Relaxed crystal structures

AgCu2PO4 (P4/nmm), relaxed in r2SCAN+rVV10:
{"group": "P4/nmm", "origin": 2, "cell": {"a": 6.544, "c": 4.246}, "sites": [["Ag", "2c", 0.25, 0.25, 0.3608], ["Cu", "4d", 0, 0, 0], ["P", "2b", 0.75, 0.25, 0.5], ["O", "8i", 0.25, 0.5564, 0.709]]}

AgCu2PO4 (P2/c), relaxed in r2SCAN+rVV10:
{"group": "P2/c", "cell": {"a": 5.259, "b": 4.474, "c": 9.698, "beta": 117.03}, "sites": [["P", "2e", 0, 0.2141, 0.25], ["Ag", "2f", 0.5, 0.7803, 0.25], ["Cu", "4g", 0.8091, 0.1992, 0.4841], ["O", "4g", 0.8803, 0.4137, 0.3376], ["O", "4g", 0.2463, 0.0201, 0.3677]]}

AgCu2PO4 (P-42c), relaxed in r2SCAN+rVV10:
{"group": "P-42c", "cell": {"a": 5.95, "c": 5.356}, "sites": [["Ag", "2e", 0, 0, 0], ["P", "2b", 0.5, 0, 0.25], ["Cu", "4i", 0.2123, 0.5, 0.25], ["O", "8n", 0.157, 0.6435, 0.9189]]}

AgCu2PO4 (P-1), relaxed in r2SCAN+rVV10:
{"group": "P-1", "cell": {"a": 4.831, "b": 5.143, "c": 16.67, "alpha": 79.51, "beta": 90.04, "gamma": 67.49}, "sites": [["Cu", "2i", 0.0015, 0.0662, 0.1814], ["Cu", "2i", 0.3089, 0.3364, 0.2989], ["Cu", "2i", 0.711, 0.7905, 0.0705], ["P", "2i", 0.6477, 0.7364, 0.2659], ["P", "2i", 0.353, 0.4008, 0.0999], ["O", "2i", 0.8606, 0.4298, 0.3037], ["O", "2i", 0.1466, 0.7044, 0.0616], ["O", "2i", 0.3292, 0.7392, 0.2534], ["O", "2i", 0.6693, 0.3965, 0.1192], ["O", "2i", 0.2391, 0.288, 0.1804], ["O", "2i", 0.7633, 0.8359, 0.1841], ["O", "2i", 0.6493, 0.945, 0.3225], ["O", "2i", 0.3744, 0.1844, 0.044], ["Cu", "2i", 0.5845, 0.9336, 0.4383], ["Ag", "2i", 0.9769, 0.1953, 0.4348], ["Ag", "2i", 0.2977, 0.5393, 0.4379]]}

AgCu2PO4 (P-1), relaxed in r2SCAN+rVV10:
{"group": "P-1", "cell": {"a": 4.772, "b": 5.233, "c": 41.142, "alpha": 76.36, "beta": 86.65, "gamma": 68.62}, "sites": [["Cu", "1a", 0, 0, 0], ["Cu", "2i", 0.2685, 0.2502, 0.0468], ["P", "2i", 0.6334, 0.6659, 0.0328], ["O", "2i", 0.8318, 0.372, 0.0504], ["O", "2i", 0.3188, 0.6696, 0.0258], ["O", "2i", 0.7683, 0.772, -0.001], ["O", "2i", 0.6198, 0.8834, 0.0536], ["Cu", "2i", 0.9707, 0.0839, 0.1476], ["Cu", "2i", 0.2403, 0.3352, 0.1942], ["P", "2i", 0.6043, 0.7498, 0.1804], ["O", "2i", 0.803, 0.456, 0.198], ["O", "2i", 0.2895, 0.7536, 0.1735], ["O", "2i", 0.7389, 0.8559, 0.1466], ["O", "2i", 0.5902, 0.9674, 0.2013], ["Cu", "2i", 0.7023, 0.8336, 0.1007], ["P", "2i", 0.3374, 0.4181, 0.1148], ["O", "2i", 0.139, 0.712, 0.0971], ["O", "2i", 0.652, 0.4144, 0.1218], ["O", "2i", 0.2024, 0.3121, 0.1486], ["O", "2i", 0.3512, 0.2005, 0.0939], ["Cu", "2i", 0.9337, 0.175, 0.2958], ["Cu", "2i", 0.6702, 0.9186, 0.2486], ["P", "2i", 0.3024, 0.5029, 0.2624], ["O", "2i", 0.105, 0.7989, 0.2451], ["O", "2i", 0.6163, 0.5021, 0.2697], ["O", "2i", 0.1704, 0.3967, 0.296], ["O", "2i", 0.3229, 0.2865, 0.2412], ["Cu", "2i", 0.2201, 0.4345, 0.3436], ["P", "2i", 0.57, 0.8503, 0.3301], ["O", "2i", 0.7687, 0.5494, 0.3481], ["O", "2i", 0.2498, 0.8507, 0.3261], ["O", "2i", 0.7047, 0.9359, 0.296], ["O", "2i", 0.5759, 0.0628, 0.3506], ["Cu", "2i", 0.4751, 0.1027, 0.3975], ["Cu", "2i", 0.8974, 0.323, 0.3946], ["Ag", "2i", 0.111, 0.752, 0.3931], ["Ag", "2i", 0.222, 0.2892, 0.4481], ["Ag", "2i", 0.5921, 0.6029, 0.4399], ["Ag", "2i", 0.883, 0.9507, 0.4493], ["Cu", "1g", 0, 0.5, 0.5], ["Ag", "2i", 0.3661, 0.7958, 0.4982]]}

AgCu2PO4 (P-1), relaxed in r2SCAN+rVV10:
{"group": "P-1", "cell": {"a": 4.782, "b": 36.746, "c": 6.142, "alpha": 69.94, "beta": 87.25, "gamma": 67.85}, "sites": [["Cu", "2i", 0.7149, 0.0411, 0.6682], ["P", "2i", 0.6347, 0.0224, 0.2137], ["O", "2i", 0.153, 0.0219, 0.649], ["O", "2i", 0.3204, 0.0233, 0.1629], ["O", "2i", 0.7604, 0.0407, 0.9788], ["O", "2i", 0.6159, 0.0529, 0.3443], ["Cu", "2i", 0.9829, 0.0742, 0.9746], ["Cu", "2i", 0.2524, 0.1073, 0.2814], ["P", "2i", 0.3312, 0.126, 0.7356], ["O", "2i", 0.8153, 0.1269, 0.3021], ["O", "2i", 0.6452, 0.1252, 0.7868], ["O", "2i", 0.2056, 0.1078, 0.9706], ["O", "2i", 0.3516, 0.0954, 0.6052], ["Cu", "2i", 0.6802, 0.1894, 0.6166], ["P", "2i", 0.602, 0.1711, 0.1634], ["O", "2i", 0.1185, 0.1702, 0.5978], ["O", "2i", 0.289, 0.1715, 0.1131], ["O", "2i", 0.7272, 0.1891, 0.9279], ["O", "2i", 0.5782, 0.202, 0.2922], ["Cu", "2i", 0.9547, 0.2222, 0.9259], ["Cu", "2i", 0.2071, 0.2569, 0.2274], ["P", "2i", 0.3062, 0.2736, 0.6837], ["O", "2i", 0.7633, 0.2786, 0.2159], ["O", "2i", 0.6219, 0.2725, 0.7334], ["O", "2i", 0.1756, 0.2568, 0.9174], ["O", "2i", 0.3157, 0.2436, 0.5528], ["Cu", "2i", 0.6325, 0.3347, 0.5834], ["P", "2i", 0.5471, 0.3239, 0.1017], ["O", "2i", 0.0971, 0.3175, 0.5417], ["O", "2i", 0.2236, 0.3275, 0.0615], ["O", "2i", 0.6516, 0.3462, 0.8645], ["O", "2i", 0.5575, 0.3499, 0.2524], ["Cu", "2i", 0.8992, 0.3852, 0.9492], ["Ag", "2i", 1.043, 0.3829, 0.4951], ["Cu", "2i", 0.495, 0.4064, 0.2248], ["Cu", "2i", 0.4696, 0.4059, 0.6444], ["Ag", "2i", 0.87, 0.4501, 0.0872], ["Ag", "2i", 0.8628, 0.4539, 0.5892], ["Ag", "2i", 0.3326, 0.4682, 0.8142], ["Ag", "2i", 0.3021, 0.4752, 0.2949]]}

AgCu2PO4 (P1), relaxed in r2SCAN+rVV10:
{"group": "P1", "cell": {"a": 4.863, "b": 5.179, "c": 40.315, "alpha": 79.57, "beta": 89.6, "gamma": 68.84}, "sites": [["Cu", "1a", 0, 0, 0], ["Cu", "1a", 0.2726, 0.2705, 0.047], ["P", "1a", 0.641, 0.6773, 0.0329], ["O", "1a", 0.8442, 0.3889, 0.0509], ["O", "1a", 0.3315, 0.676, 0.0254], ["O", "1a", 0.77, 0.7717, 0.9991], ["O", "1a", 0.6257, 0.9067, 0.054], ["Cu", "1a", 0.9942, 0.15, 0.1483], ["Cu", "1a", 0.2678, 0.4218, 0.195], ["P", "1a", 0.6354, 0.8269, 0.1813], ["O", "1a", 0.8387, 0.5384, 0.1991], ["O", "1a", 0.3257, 0.8259, 0.1737], ["O", "1a", 0.764, 0.9217, 0.1475], ["O", "1a", 0.6194, 0.0561, 0.2023], ["Cu", "1a", 0.722, 0.8788, 0.1013], ["P", "1a", 0.3535, 0.4724, 0.1152], ["O", "1a", 0.1502, 0.7606, 0.0972], ["O", "1a", 0.6629, 0.4739, 0.1227], ["O", "1a", 0.2244, 0.3783, 0.1489], ["O", "1a", 0.3692, 0.2428, 0.0942], ["Cu", "1a", 0.9803, 0.305, 0.2968], ["Cu", "1a", 0.7129, 0.0304, 0.2498], ["P", "1a", 0.3411, 0.6217, 0.2637], ["O", "1a", 0.1383, 0.9115, 0.2458], ["O", "1a", 0.6496, 0.6271, 0.2714], ["O", "1a", 0.2154, 0.5257, 0.2971], ["O", "1a", 0.3646, 0.3936, 0.2421], ["Cu", "1a", 0.2727, 0.5879, 0.3457], ["P", "1a", 0.616, 0.9898, 0.3309], ["O", "1a", 0.8246, 0.6963, 0.3494], ["O", "1a", 0.3091, 0.9779, 0.3247], ["O", "1a", 0.7505, 0.0705, 0.2975], ["O", "1a", 0.6045, 0.2085, 0.3531], ["Cu", "1a", 0.7276, 0.729, 0.953], ["P", "1a", 0.3591, 0.3224, 0.967], ["O", "1a", 0.1558, 0.6105, 0.949], ["O", "1a", 0.6686, 0.3238, 0.9745], ["O", "1a", 0.2301, 0.2284, 0.0008], ["O", "1a", 0.3744, 0.0927, 0.946], ["Cu", "1a", 0.0055, 0.8502, 0.8517], ["Cu", "1a", 0.7316, 0.5783, 0.8048], ["P", "1a", 0.3641, 0.1729, 0.8187], ["O", "1a", 0.1606, 0.4609, 0.8007], ["O", "1a", 0.674, 0.1741, 0.8261], ["O", "1a", 0.2356, 0.0787, 0.8525], ["O", "1a", 0.3795, 0.943, 0.7978], ["Cu", "1a", 0.2778, 0.1207, 0.8988], ["P", "1a", 0.6463, 0.5276, 0.8847], ["O", "1a", 0.8495, 0.2392, 0.9026], ["O", "1a", 0.3369, 0.5262, 0.8771], ["O", "1a", 0.7754, 0.6218, 0.8509], ["O", "1a", 0.6309, 0.757, 0.9057], ["Cu", "1a", 0.0127, 0.698, 0.7044], ["Cu", "1a", 0.2859, 0.9741, 0.7503], ["P", "1a", 0.6547, 0.3804, 0.736], ["O", "1a", 0.8591, 0.0899, 0.7535], ["O", "1a", 0.3462, 0.3737, 0.7288], ["O", "1a", 0.7731, 0.4795, 0.7021], ["O", "1a", 0.6349, 0.6078, 0.7575], ["Cu", "1a", 0.7215, 0.4586, 0.6517], ["P", "1a", 0.3612, 0.024, 0.6684], ["O", "1a", 0.1644, 0.3202, 0.6497], ["O", "1a", 0.6821, 0.0166, 0.6718], ["O", "1a", 0.2408, 0.9431, 0.7025], ["O", "1a", 0.3446, 0.8067, 0.6466], ["Cu", "1a", 0.4318, 0.1621, 0.3969], ["Cu", "1a", 0.9607, 0.6078, 0.397], ["Ag", "1a", 0.9604, 0.086, 0.423], ["Ag", "1a", 0.4593, 0.603, 0.4222], ["Ag", "1a", 0.4793, 0.0303, 0.4608], ["Ag", "1a", 0.9809, 0.5289, 0.4614], ["Ag", "1a", 0.9957, -0.0262, 0.4962], ["Ag", "1a", 0.5036, 0.4703, 0.4981], ["Ag", "1a", 0.5109, 0.9164, 0.5324], ["Ag", "1a", 1.0234, 0.4209, 0.5343], ["Ag", "1a", 1.0234, 0.8809, 0.5677], ["Ag", "1a", 0.5305, 0.3643, 0.5752], ["Cu", "1a", 0.5226, 0.8394, 0.5979], ["Cu", "1a", 0.0112, 0.3925, 0.5998], ["Cu", "1a", 0.8929, -0.0409, 0.6264]]}

AgCu2PO4 (P4/n), relaxed in r2SCAN+rVV10:
{"group": "P4/n", "origin": 2, "cell": {"a": 6.521, "c": 4.37}, "sites": [["Ag", "2c", 0.25, 0.25, 0.3592], ["Cu", "4d", 0, 0, 0], ["P", "2b", 0.75, 0.25, 0.5], ["O", "8g", 0.192, 0.5618, 0.6956]]}

AgCu2PO4 (P-1), relaxed in r2SCAN+rVV10:
{"group": "P-1", "cell": {"a": 4.902, "b": 4.978, "c": 8.629, "alpha": 95.69, "beta": 87.32, "gamma": 65.35}, "sites": [["Cu", "1a", 0, 0, 0], ["Cu", "1f", 0.5, 0, 0.5], ["Cu", "2i", 0.2289, 0.4159, 0.2264], ["P", "2i", 0.5979, 0.7456, 0.1628], ["O", "2i", 0.7915, 0.4577, 0.2278], ["O", "2i", 0.2917, 0.7395, 0.1308], ["O", "2i", 0.7574, 0.7812, 0.0152], ["O", "2i", 0.5328, 1.0239, 0.2866], ["Ag", "2i", 0.8428, 0.3171, 0.4818]]}

AgCu2PO4 (P-1), relaxed in r2SCAN+rVV10:
{"group": "P-1", "cell": {"a": 4.855, "b": 5.164, "c": 33.014, "alpha": 77, "beta": 88.9, "gamma": 68.94}, "sites": [["Cu", "2i", 1, 0.0463, 0.0916], ["Cu", "2i", 0.2757, 0.2998, 0.1493], ["P", "2i", 0.6426, 0.7102, 0.1323], ["O", "2i", 0.8464, 0.4143, 0.1543], ["O", "2i", 0.3318, 0.7123, 0.1231], ["O", "2i", 0.7692, 0.818, 0.0906], ["O", "2i", 0.6286, 0.9318, 0.1583], ["Cu", "2i", 0.7255, 0.7938, 0.0335], ["P", "2i", 0.358, 0.382, 0.0508], ["O", "2i", 0.1542, 0.6779, 0.0287], ["O", "2i", 0.6684, 0.3803, 0.06], ["O", "2i", 0.2309, 0.2746, 0.0924], ["O", "2i", 0.3718, 0.1603, 0.0248], ["Cu", "2i", 0.9922, 0.1435, 0.275], ["Cu", "2i", 0.7232, 0.888, 0.2168], ["P", "2i", 0.3526, 0.4727, 0.2342], ["O", "2i", 0.1488, 0.7699, 0.2123], ["O", "2i", 0.6621, 0.4754, 0.2435], ["O", "2i", 0.23, 0.363, 0.2755], ["O", "2i", 0.3735, 0.2529, 0.2075], ["Cu", "2i", 0.2914, 0.4026, 0.3357], ["P", "2i", 0.6295, 0.8108, 0.3168], ["O", "2i", 0.8374, 0.5065, 0.3386], ["O", "2i", 0.3204, 0.8039, 0.3093], ["O", "2i", 0.761, 0.9092, 0.2757], ["O", "2i", 0.6215, 0.0151, 0.3453], ["Cu", "2i", 0.4318, 0.9471, 0.3979], ["Cu", "2i", 0.9695, 0.3896, 0.3972], ["Ag", "2i", 0.9658, 0.8595, 0.4324], ["Ag", "2i", 0.4658, 0.38, 0.4291], ["Ag", "2i", 0.487, 0.788, 0.478], ["Ag", "2i", 0.9911, 0.2898, 0.4766]]}

AgCu2PO4 (Cmcm), relaxed in r2SCAN+rVV10:
{"group": "Cmcm", "cell": {"a": 6.548, "b": 8.463, "c": 6.54}, "sites": [["Ag", "4c", 0, 0.1871, 0.25], ["Cu", "8e", 0.2338, 0, 0], ["P", "4c", 0, 0.7643, 0.25], ["O", "8f", 0, 0.3387, 0.5584], ["O", "8g", 0.1936, 0.8745, 0.25]]}
